Relaxed structures: amorphous As45Te35Se15S5

A learned potential made each cell by melting and quenching, and DFT then relaxed it at 0 K.

A cell of the glass, with its volume free (As44S5Se15Te34), relaxed in r2SCAN+rVV10:
98
Lattice="14.3987 0 0 0 14.3987 0 0 0 14.3987" pbc="T T T"
Te 4.398 0.388 0.054
As 9.877 0.467 0.125
Te 12.309 13.903 0.248
As 6.906 9.993 0.39
As 8.944 6.659 0.506
As 13.611 10.496 0.486
Te 6.322 2.225 0.838
As 13.561 8.004 0.965
Se 1.014 2.034 1.122
As 2.252 8.653 1.495
Te 6.585 6.915 1.67
As 0.765 12.002 1.758
As 10.04 4.066 1.893
Te 12.618 4.609 2.046
Te 3.202 11.003 2.079
As 9.895 1.464 2.38
Te 8.501 10.68 2.375
As 11.999 10.823 2.408
As 7.516 0.825 2.677
As 7.263 4.617 2.683
As 11.751 8.325 2.717
Te 3.644 3.705 2.912
As 1.157 0.417 2.958
Se 3.606 7.504 3.115
Te 3.738 14.253 3.398
As 2.058 5.709 3.607
Se 9.301 5.028 3.967
Te 12.556 1.713 4.14
Te 13.903 11.59 4.065
Te 6.835 11.912 4.22
As 5.63 4.301 4.501
As 13.414 7.965 4.51
As 5.885 9.493 4.522
As 0.724 2.168 4.711
Te 12.736 5.411 4.809
Te 6.807 1.982 4.99
Te 9.926 9.497 5.215
Te 9.82 13.553 5.209
Te 7.717 7.968 5.821
Se 2.557 6.301 5.875
Te 3.775 0.785 6.046
As 12.23 14.336 6.056
Te 3.978 9.993 6.257
Te 1.062 0.331 6.546
As 11.911 8.285 6.516
As 9.934 2.645 7.127
As 2.048 4.312 7.113
Te 12.367 10.781 7.313
Te 6.416 13.27 7.547
As 14.068 4.683 7.701
Te 0.709 11.039 7.673
Te 9.069 12.508 7.685
Se 10.137 4.927 7.846
Se 11.924 1.465 7.912
As 6.011 4.07 7.866
As 5.814 10.673 7.981
As 14.102 7.13 8.246
Se 5.082 6.158 8.426
As 8.788 1.599 9.062
Se 1.934 7.516 9.069
Te 4.528 2.283 9.196
As 2.815 5.275 9.313
Te 7.841 7.875 9.605
S 4.295 10.812 9.667
As 7.57 3.612 9.767
As 12.807 6.354 10.245
As 9.502 5.128 10.309
Se 10.022 9.055 10.291
As 1.046 10.568 10.27
Te 0.032 4.279 10.377
S 7.377 11.486 10.544
Se 13.197 9.798 10.619
As 1.121 13.052 10.674
S 13.392 13.793 10.736
Te 10.674 2.521 10.84
Se 10.278 13.049 11.155
As 5.945 2.669 11.463
As 5.551 10.568 11.563
S 7.195 0.807 11.762
As 9.184 10.946 11.807
As 13.85 7.853 11.928
Te 6.189 7.974 11.856
Se 2.155 2.237 11.982
As 12.331 12.496 12.304
As 2.538 6.712 12.516
As 5.738 13.617 12.489
S 4.251 5.2 12.612
Te 8.019 5.268 12.938
As 0.446 1.048 13.346
As 9.777 2.76 13.346
Te 1.678 13.004 13.259
Te 12.214 3.6 13.464
Se 12.027 7.791 13.497
Se 3.366 8.642 13.741
As 3.106 3.604 13.786
Se 8.998 9.01 14.055
Te 7.55 12.543 14.179
Te 1.161 5.376 14.344

A cell of the glass, with its volume free (As46S5Se15Te36), relaxed in r2SCAN+rVV10:
102
Lattice="14.6546 0 0 0 14.6546 0 0 0 14.6546" pbc="T T T"
As 2.859 2.175 0.101
Se 8.128 8.663 0.116
As 8.788 4.503 0.194
Te 4.379 6.993 0.347
As 9.408 11.907 0.29
S 13.939 12.104 0.307
S 6.625 3.924 0.608
Te 11.419 6.641 0.61
Te 2.503 14.212 0.644
Te 7.163 12.148 1.652
As 0.091 2.234 1.842
Te 10.122 2.828 1.783
As 0.727 11.129 1.774
Te 8.384 0.659 1.887
Te 0.708 5.624 1.932
Te 13.855 9.036 2.141
Te 11.082 11.925 2.296
As 3.939 2.385 2.4
As 13.292 4.107 2.51
As 3.988 4.906 2.647
Te 9.02 6.961 2.619
Se 13.246 0.593 2.752
Se 3.72 8.77 3.194
As 3.701 12.353 3.231
As 6.044 7.891 3.464
As 1.789 2.356 3.703
Te 7.776 4.431 3.808
As 14.609 12.153 3.858
As 1.8 13.799 3.928
Te 9.312 10.62 4.035
As 1.943 4.818 4.069
As 0.71 8.255 4.147
Se 5.272 13.827 4.267
As 10.931 6.627 4.399
As 5.518 5.647 4.52
Se 13.446 3.806 4.916
As 3.548 10.516 4.87
As 10.924 1.305 5.113
As 13.408 1.35 5.073
As 1.063 10.453 5.274
Te 11.438 9.058 5.365
Te 6.748 2.158 5.463
Se 11.13 13.637 5.485
Te 6.776 9.282 5.583
Te 13.789 7.275 6.03
As 8.874 13.179 6.17
As 4.249 0.06 6.337
Te 9.24 5.793 6.251
Se 2.12 13.521 6.324
S 3.7 3.447 6.858
As 5.884 3.808 7.294
Se 10.429 1.995 7.425
As 4.05 7.319 7.394
As 6.488 7.72 7.704
Te 5.564 12.926 7.739
S 9.532 11.754 7.846
Te 13.423 12.149 7.819
As 8.64 0.461 7.935
Te 0.108 2.236 8.088
Te 10.346 7.609 8.145
Te 2.803 9.571 8.057
As 13.011 4.088 8.75
As 2.699 4.231 8.718
As 10.048 13.501 9.247
Te 0.246 7.419 9.316
Te 6.593 9.829 9.312
Se 4.188 6.05 9.437
Te 1.166 12.225 9.437
Te 6.207 2.309 9.537
Te 9.574 5.334 9.622
Se 2.953 0.557 9.69
Te 12.492 10.36 9.656
As 13.448 0.664 9.997
As 11.612 2.406 10.06
As 5.048 14.022 10.088
As 4.115 9.478 10.323
As 3.771 2.722 10.436
As 14.391 5.077 10.568
Te 8.432 12.516 11.118
Te 3.631 11.906 11.29
As 14.474 10.966 11.362
Te 1.156 8.676 11.65
Se 0.175 1.615 11.759
As 12.395 5.815 11.822
S 6.974 6.835 11.814
Se 10.201 8.642 11.765
As 9.193 6.395 11.99
Te 12.028 13.706 12.021
Te 9.035 3.141 12.509
Te 11.869 3.262 12.638
As 7.091 8.986 12.586
As 7.728 14.39 12.853
As 5.903 3.553 13.165
Te 3.65 5.035 13.235
As 13.711 0.373 13.528
Se 4.829 9.059 13.492
Se 4.847 1.425 13.579
As 0.719 13.215 13.576
Se 13.548 6.713 13.697
Te 6.148 12.419 13.749
As 10.451 8.936 14.16
As 9.654 14.336 14.437

A cell of the glass, with its volume free (As44S5Se15Te34), relaxed in r2SCAN+rVV10:
98
Lattice="14.4098 0 0 0 14.4098 0 0 0 14.4098" pbc="T T T"
As 7.976 2.496 0.124
As 5.099 11.187 0.421
As 3.507 2.65 0.52
Te 6.216 5.595 0.528
As 0.567 11.979 0.465
Se 12.898 4.044 0.746
As 0.108 8.303 0.728
Te 9.351 13.083 0.666
Te 13.281 14.12 0.754
As 4.005 13.342 1.07
As 11.062 5.552 1.331
Se 13.383 10.376 1.321
Te 2.273 4.78 1.414
Te 6.877 0.892 1.946
As 12.028 2.212 2.069
As 9.885 3.538 2.122
As 4.409 5.948 2.447
Te 3.706 8.527 2.441
As 11.409 12.883 2.35
As 5.024 2.778 2.451
Te 2.081 12.324 2.588
Se 13.933 7.042 2.726
Te 10.877 9.712 3.484
Se 7.843 6.38 3.581
Te 14.121 2.343 3.7
As 7.993 3.932 3.705
As 7.201 9.43 3.708
Se 10.297 0.119 3.765
Te 6.763 11.97 3.832
Se 3.277 1.873 3.927
As 0.259 8.831 4.169
As 4.213 14.163 4.607
Se 11.177 6.406 4.844
Te 13.969 14.193 4.758
Te 0.513 4.969 5.232
As 11.287 4.046 5.345
Te 5.368 8.264 5.307
As 12.539 9.091 5.45
As 9.033 9.407 5.371
As 8.977 6.899 5.665
As 11.616 0.28 5.806
As 6.166 0.855 5.769
Se 8.981 3.492 5.844
Te 5.14 4.091 6.114
Te 1.524 7.469 6.082
Te 3.865 10.409 6.056
Te 13.537 11.4 6.308
S 2.945 13.718 6.417
As 11.083 12.368 6.613
Te 7.194 12.877 6.563
As 2.521 1.42 7.171
As 14.191 3.711 7.457
As 4.953 1.942 7.624
As 11.71 3.841 7.801
As 6.762 5.252 7.926
As 13.097 7.081 7.919
As 5.365 11.399 8.015
Te 7.074 9.579 8.371
S 11.265 5.855 8.656
Te 10.509 9.211 8.825
As 0.486 5.629 8.866
As 8.832 2.097 9.042
Se 4.879 6.221 9.061
Te 11.112 13.14 9.117
Te 13.741 1.044 9.215
Te 0.021 10.801 9.267
As 1.926 0.816 9.553
Te 7.767 14.02 9.606
Se 7.062 3.606 9.71
As 12.885 8.697 9.854
Te 5.103 0.198 10.209
Te 2.81 3.26 10.191
Te 1.939 8.083 10.424
As 9.785 11.154 10.427
S 8.052 7.093 10.726
Se 13.692 4.895 10.815
Se 10.093 2.6 11.038
As 5.915 6.446 11.287
As 7.499 9.213 11.433
As 4.062 12.468 11.473
As 10.565 0.394 11.848
S 5.36 8.593 11.797
Te 1.054 10.298 11.878
Te 13.27 0.33 12.022
As 1.153 4.112 12.065
Se 11.426 11.054 12.197
As 11.201 7.422 12.437
Te 2.602 6.359 12.502
S 6.449 2.153 12.838
Se 6.039 11.94 12.751
Te 2.846 14.052 13.216
As 4.97 3.816 13.275
Te 9.695 5.562 13.509
Se 13.367 6.97 13.472
As 10.703 9.407 13.851
Te 8.167 9.258 14.13
As 10.092 1.038 14.237
Te 3.062 9.581 14.306

A cell of the glass, with its volume free (As46S5Se15Te36), relaxed in r2SCAN+rVV10:
102
Lattice="14.7097 0 0 0 14.7097 0 0 0 14.7097" pbc="T T T"
As 5.961 10.612 -0.001
As 14.431 3.535 0.669
Te 4.607 5.931 0.832
Te 12.87 14.165 0.762
Te 11.434 6.388 0.956
As 1.959 6.242 1.065
Te 8.678 6.461 1.126
As 6.867 0.247 1.495
As 11.93 8.969 1.494
Se 0.811 9.919 1.739
Te 9.181 12.025 1.878
As 9.282 14.644 2.036
As 14.134 7.967 2.076
As 6.968 2.623 2.247
Te 3.626 12.601 2.202
Te 12.372 2.448 2.25
Se 1.184 4.324 2.41
As 5.726 11.078 2.495
Se 4.698 2.601 2.983
Te 12.506 12.432 2.967
Te 8.465 8.37 3.11
Te 4.537 8.744 3.051
Te 0.971 0.404 3.551
As 2.238 9.828 3.699
As 12.746 4.461 3.97
As 0.224 12.63 4.133
As 13.239 1.008 4.392
As 14.017 7.682 4.537
Se 10.428 4.559 4.626
Se 1.714 7.641 4.643
Te 4.742 4.475 5.171
As 13.655 10.049 5.237
Se 9.741 13.435 5.167
Te 5.948 14.414 5.165
Te 7.008 7.264 5.251
Te 4.008 12.282 5.313
S 13.596 2.939 5.477
S 7.591 10.977 5.49
Te 7.814 2.145 5.615
As 10.796 6.698 5.708
As 10.179 0.947 5.91
As 2.576 3.32 6.113
Te 11.223 9.834 6.237
S 1.116 5.049 6.257
As 5.593 10.306 6.29
Te 14.665 13.734 6.515
As 7.824 12.95 6.554
As 8.734 6.274 6.995
Se 0.171 9.881 7.3
Te 5.098 6.018 7.849
As 11.567 11.943 7.842
As 6.241 2.194 7.871
Te 12.161 5.99 7.894
As 1.113 6.25 8.144
As 9.781 0.749 8.33
As 9.991 3.26 8.28
As 3.161 7.708 8.307
As 14.023 11.858 8.311
As 4.753 13.591 8.4
As 3.332 3.187 8.506
S 2.357 1.08 8.586
Te 8.863 8.237 8.747
Te 5.872 11.216 8.753
As 12.041 0.034 8.973
Te 13.386 2.267 9.111
Se 6.489 0.31 9.331
Te 7.672 3.759 9.444
As 11.384 7.98 9.414
Se 1.514 4.398 9.603
As 10.668 11.008 10.023
As 11.235 3.567 10.388
Se 3.59 13.031 10.415
As 2.758 0.568 10.758
As 2.95 7.139 10.754
Se 9.582 13.025 10.848
Te 0.764 8.628 11.106
Se 12.655 11.079 11.368
Te 0.477 14.203 11.373
As 11.45 14.514 11.366
As 9.919 1.772 11.534
Se 13.237 5.564 11.614
As 11.193 6.961 11.745
Te 4.844 4.394 11.77
Se 9.564 5.286 11.75
As 4.622 8.625 11.819
Te 14.342 2.011 12.022
Te 6.365 6.672 11.959
Te 2.164 10.848 12.808
As 14.425 7.06 13.072
Te 9.245 9.739 13.365
As 11.43 11.243 13.483
Te 6.841 0.906 13.625
Se 1.4 5.379 13.553
Te 10.614 2.486 13.985
Te 3.289 8.672 14.109
Te 4.282 12.549 14.07
As 8.029 11.931 14.215
As 4.545 3.622 14.309
S 12.92 9.769 14.329
As 6.972 3.39 14.499
As 10.352 14.648 14.521
Te 0.975 1.456 14.59

A cell of the glass, with its volume free (As44S5Se15Te34), relaxed in r2SCAN+rVV10:
98
Lattice="14.4423 0 0 0 14.4423 0 0 0 14.4423" pbc="T T T"
Te 0.977 6.157 0.12
Te 14 0.164 0.2
Te 13.915 3.718 0.194
As 4.46 7.981 0.245
S 7.462 6.781 0.417
As 4.478 2.799 0.515
As 11.617 6.914 0.832
As 7.791 13.781 0.886
As 2.577 11.944 1.226
Te 12.16 10.608 1.264
As 4.054 13.992 1.261
S 10.978 1.514 1.503
As 11.971 4.62 1.695
Se 4.165 4.836 1.813
As 13.793 7.408 1.911
Se 7.948 3.464 1.983
As 7.146 11.671 1.976
As 1.081 1.123 2.126
As 10.079 9.466 2.542
As 10.722 13.978 2.662
As 9.964 2.675 3.166
S 13.315 5.62 3.24
Te 1.569 13.211 3.241
Te 5.354 13.057 3.331
As 2.539 4.1 3.479
Se 4.078 9.021 3.605
As 6.53 8.792 3.827
Te 13.396 10.662 3.766
Te 8.992 11.499 3.888
Te 13.723 1.828 3.97
As 6.728 6.296 4.13
Se 9.165 0.588 4.188
Se 12.684 13.999 4.193
Te 9.313 6.384 4.308
As 11.655 8.668 4.336
Se 3.98 2.443 4.489
Se 1.137 7.193 4.891
As 3.195 5.926 5.135
As 3.607 10.175 5.679
As 1.273 9.34 5.994
Se 6.847 9.664 6.03
Te 6.881 3.149 6.232
Te 6.349 0.156 6.277
As 2.483 1.681 6.285
Te 11.268 10.212 6.393
Te 7.448 6.131 6.74
Te 3.402 13.663 6.667
As 4.9 8.363 6.79
Te 0.662 12.854 6.877
Te 12.545 4.062 7.192
Te 1.986 4.826 7.183
As 3.835 3.04 7.843
Te 11.738 0.395 7.929
Te 8.9 12.529 7.888
Te 8.913 2.354 8.036
As 10.164 4.742 8.04
Te 10.308 8.479 8.339
Se 1.626 8.934 8.351
As 13.685 2.051 8.53
As 6.935 14.063 8.794
As 13.906 9.891 8.885
Te 12.852 7.509 9.02
Te 5.79 5.836 9.255
As 0.493 13.811 9.293
Te 4.915 8.469 9.398
Te 5.028 12.399 9.508
As 12.618 12.994 9.566
Te 2.807 1.943 9.991
S 10.257 5.153 10.246
As 7.881 10.008 10.224
As 9.766 11.625 10.222
As 1.765 11.906 10.386
Te 7.307 2.725 10.596
Te 0.735 5.144 10.801
Te 13.337 2.333 11.199
As 9.987 3.111 11.201
Se 14.354 10.562 11.192
As 8.42 13.331 11.448
As 3.128 4.029 11.531
As 6.553 11.663 11.57
Te 12.039 14.285 11.753
As 8.67 8.298 11.853
As 14.387 7.197 12.364
Se 2.501 12.983 12.409
Te 11.073 9.156 12.512
Se 4.544 6.543 12.729
As 6.878 5.823 12.873
As 11.917 6.676 12.863
As 6.296 3.432 13.277
Se 2.602 2.625 13.447
Se 9.807 4.068 13.407
Te 2.285 8.994 13.686
Te 9.384 12.383 13.704
S 5.672 9.672 13.819
As 0.787 12.388 13.987
Se 5.799 13.893 13.953
As 7.84 8.937 14.158
As 8.281 2.382 14.34

A cell of the glass, with its volume free (As46S5Se15Te36), relaxed in r2SCAN+rVV10:
102
Lattice="14.6139 0 0 0 14.6139 0 0 0 14.6139" pbc="T T T"
As 10.011 1.237 0.097
As 13.969 1.735 0.095
Te 10.727 12.397 0.214
As 13.248 13.259 0.281
Te 7.954 10.344 0.491
Se 9.889 3.585 0.64
Se 5.418 7.74 0.757
Te 5.868 12.976 0.762
As 2.332 3.215 0.96
As 1.592 0.894 1.102
Te 6.148 4.128 1.618
As 3.573 6.423 1.599
As 8.979 6.518 1.557
Te 1.857 8.457 1.655
Te 13.692 11.162 1.776
Se 8.679 0.436 2.02
Te 4.764 1.804 2.07
S 12.856 2.163 2.055
As 7.018 7.614 2.604
Te 9.399 10.605 2.94
As 1.039 12.449 2.984
As 1.268 3.64 3.193
Te 14.493 7.341 3.219
As 14.486 1.536 3.508
Te 10.538 7.463 3.495
Te 8.65 2.359 3.706
Te 4.832 13.056 3.749
As 6.423 5.537 3.856
Te 5.214 10.322 4.149
Te 4.015 6.521 4.205
Se 1.896 10.549 4.189
Te 11.809 5.127 4.332
Te 10.708 13.808 4.439
As 3.311 3.123 4.552
As 2.441 0.81 4.94
As 7.732 9.897 4.888
Se 14.573 13.197 5.035
As 12.354 10.504 5.109
Se 13.676 2.289 5.667
As 10.099 1.373 5.757
Te 0.564 7.67 5.881
Te 7.651 12.175 6.22
Te 6.649 2.908 6.335
As 1.193 11.525 6.318
Te 4.128 14.035 6.352
As 11.828 12.598 6.473
S 2.308 3.835 6.574
Te 10.509 9.312 6.551
S 9.062 6.097 6.685
As 10.87 4.74 6.804
As 13.994 9.85 6.845
As 7.952 0.671 6.891
As 1.199 1.918 6.86
As 3.41 9.379 7.129
Te 4.742 7.094 7.547
As 9.831 11.623 7.687
As 12.575 6.065 8.113
Se 4.817 10.892 8.464
Te 11.121 0.259 8.618
Se 13.553 3.854 8.582
Te 14.401 13.316 8.664
As 8.328 6.254 8.816
Te 6.121 3.742 8.962
Se 1.849 9.093 8.996
As 8.648 1.044 9.272
As 4.292 1.876 9.291
As 9.683 4.382 9.84
Se 9.801 7.901 9.827
As 2.269 5.311 9.915
As 11.705 11.054 9.854
Te 7.315 13.481 9.867
Te 2.184 13.438 10.129
Te 5.291 7.759 10.227
As 11.395 6.155 10.299
As 3.671 9.956 10.346
As 2.372 2.911 10.527
Se 13.206 9.292 10.533
As 12.493 13.383 10.587
As 14.048 3.546 10.942
As 0.077 5.952 11.033
S 4.866 1.077 11.363
Se 9.978 10.742 11.532
As 3.535 6.389 11.759
Te 11.721 2.66 11.882
Se 8.625 4.797 11.97
As 0.93 0.109 12.055
Te 5.392 4.655 12.291
Te 6.37 10.272 12.298
As 10.134 12.984 12.336
As 7.692 13.474 12.5
As 3.717 2.633 12.598
Se 1.231 8.78 12.648
Te 14.409 12.386 12.7
Te 8.062 1.431 12.922
As 13.536 9.445 12.933
As 10.708 4.65 13.256
As 0.827 6.443 13.357
Te 4.332 11.416 13.749
Se 2.615 14.496 13.762
Te 12.977 7.122 14.08
Te 9.478 8.13 14.172
S 0.302 3.722 14.254
